Relaxed point defects in ErTi2Fe9 (R-3m)

Each is one defect in a periodic cell, named by the atoms that it adds and removes. Nearby atoms may have rearranged, and its site needn't be the most stable one. Unless it was free, the lattice is the bulk crystal's, which may come from another functional.

One Er vacancy (Er3Fe36Ti8, net moment 74.4 μB), relaxed in r2SCAN:
47
Lattice="-4.9205 -2.8408 7.8951 0 5.6816 7.8951 -4.9205 2.8408 -7.8951" pbc="T T T"
Ti -4.94 2.873 -4.439
Fe -4.921 5.682 -3.927
Fe -6.155 2.136 -1.978
Fe -3.704 2.134 -2.016
Fe -4.924 4.264 -1.98
Er -4.934 -0.001 0.028
Fe -7.497 1.37 0.036
Fe -2.359 1.358 0.011
Fe -4.901 2.861 0.031
Er -7.356 4.278 0.025
Fe -4.898 5.852 0.039
Fe -6.157 2.14 2.033
Fe -3.665 2.132 2.033
Fe -1.226 2.108 2.043
Fe -7.412 0.032 2.079
Fe -2.455 0.014 2.054
Fe -8.594 2.145 2.055
Fe -4.82 4.343 2.059
Fe -6.026 6.466 2.087
Ti -4.949 -0.015 3.424
Ti -7.357 4.28 3.443
Ti -2.442 4.204 3.463
Fe -2.587 7.023 3.877
Fe -4.924 2.86 3.97
Fe -7.369 7.088 3.965
Ti -7.385 1.423 4.49
Ti -2.475 1.407 4.506
Ti -4.936 5.669 4.57
Fe -6.159 -0.724 5.833
Fe -3.718 -0.717 5.863
Fe -4.928 1.4 5.891
Fe -8.605 3.572 5.889
Fe -6.167 3.562 5.926
Fe -3.68 3.554 5.92
Fe -1.235 3.565 5.892
Fe -7.4 5.672 5.903
Fe -2.462 5.664 5.855
Fe -4.923 -0.127 7.892
Er -7.355 1.393 7.854
Fe -4.917 2.831 7.932
Fe -2.328 4.336 7.926
Fe -7.544 4.336 7.961
Fe -4.913 1.418 9.924
Fe -6.165 3.53 9.92
Fe -3.677 3.547 9.924
Ti -4.93 2.831 12.376
Fe -4.96 2.888 15.234

One Ti vacancy (Er4Fe36Ti7, net moment 74.4 μB), relaxed in r2SCAN:
47
Lattice="-4.9205 -2.8408 7.8951 0 5.6816 7.8951 -4.9205 2.8408 -7.8951" pbc="T T T"
Er -4.92 2.834 -7.832
Fe -4.92 2.721 -4.437
Fe -4.92 4.242 -2.251
Fe -6.14 2.137 -2.029
Fe -3.7 2.137 -2.029
Fe -4.92 5.67 -0.138
Fe -7.395 1.422 0.026
Fe -2.445 1.422 0.026
Fe -4.92 2.853 -0.036
Er -7.379 4.253 0.002
Er -2.462 4.253 0.002
Fe -7.403 0.003 2.026
Fe -2.438 0.003 2.026
Fe -6.169 2.128 2.021
Fe -3.671 2.128 2.021
Fe -4.92 4.272 1.99
Fe -6.129 6.388 1.997
Fe -3.711 6.388 1.997
Fe -8.621 2.104 2.225
Fe -1.22 2.104 2.225
Ti -4.92 -0.009 3.407
Ti -7.313 4.296 3.419
Ti -2.528 4.296 3.419
Fe -4.92 2.837 3.944
Fe -7.371 7.101 3.947
Fe -2.469 7.101 3.947
Ti -7.354 1.347 4.456
Ti -2.487 1.347 4.456
Ti -4.92 5.739 4.459
Fe -8.61 3.547 5.684
Fe -1.231 3.547 5.684
Fe -6.135 -0.71 5.907
Fe -3.706 -0.71 5.907
Fe -4.92 1.398 5.895
Fe -6.166 3.541 5.865
Fe -3.674 3.541 5.865
Fe -7.396 5.662 5.875
Fe -2.445 5.662 5.875
Fe -4.92 2.817 7.917
Fe -7.396 4.244 7.863
Fe -2.445 4.244 7.863
Er -4.92 5.676 7.897
Fe -4.92 -0.008 8.023
Fe -6.147 3.528 9.914
Fe -3.694 3.528 9.914
Fe -4.92 1.414 10.105
Ti -4.92 2.918 12.375

One Fe vacancy (Er4Fe35Ti8, net moment 69.6 μB), relaxed in r2SCAN:
47
Lattice="-4.9205 -2.8408 7.8951 0 5.6816 7.8951 -4.9205 2.8408 -7.8951" pbc="T T T"
Er -4.92 2.841 -7.883
Ti -4.92 2.841 -4.436
Fe -7.383 1.419 -3.94
Fe -2.458 1.419 -3.94
Fe -4.92 5.684 -3.94
Fe -6.142 2.135 -1.987
Fe -3.699 2.135 -1.987
Fe -4.92 4.252 -1.987
Er -4.92 0.058 -0.004
Fe -7.467 1.371 0.002
Fe -2.374 1.371 0.002
Er -7.33 4.232 -0.004
Er -2.511 4.232 -0.004
Fe -4.92 5.781 0.002
Fe -7.374 0.016 2.035
Fe -2.467 0.016 2.035
Fe -8.594 2.129 2.035
Fe -6.16 2.125 1.964
Fe -3.68 2.125 1.964
Fe -1.247 2.129 2.035
Fe -4.92 4.273 1.964
Fe -6.14 6.378 2.035
Fe -3.701 6.378 2.035
Ti -4.92 0.009 3.409
Ti -7.373 4.257 3.409
Ti -2.468 4.257 3.409
Fe -4.92 2.841 3.907
Ti -7.381 1.42 4.486
Ti -2.46 1.42 4.486
Ti -4.92 5.682 4.486
Fe -6.143 -0.695 5.871
Fe -3.698 -0.695 5.871
Fe -4.92 1.415 5.864
Fe -8.594 3.55 5.871
Fe -6.155 3.554 5.864
Fe -3.686 3.554 5.864
Fe -1.247 3.55 5.871
Fe -7.371 5.668 5.871
Fe -2.47 5.668 5.871
Fe -4.92 0.006 7.893
Fe -4.92 2.841 7.904
Fe -7.375 4.258 7.893
Fe -2.466 4.258 7.893
Fe -4.92 1.43 9.919
Fe -6.143 3.546 9.919
Fe -3.698 3.546 9.919
Ti -4.92 2.841 12.356
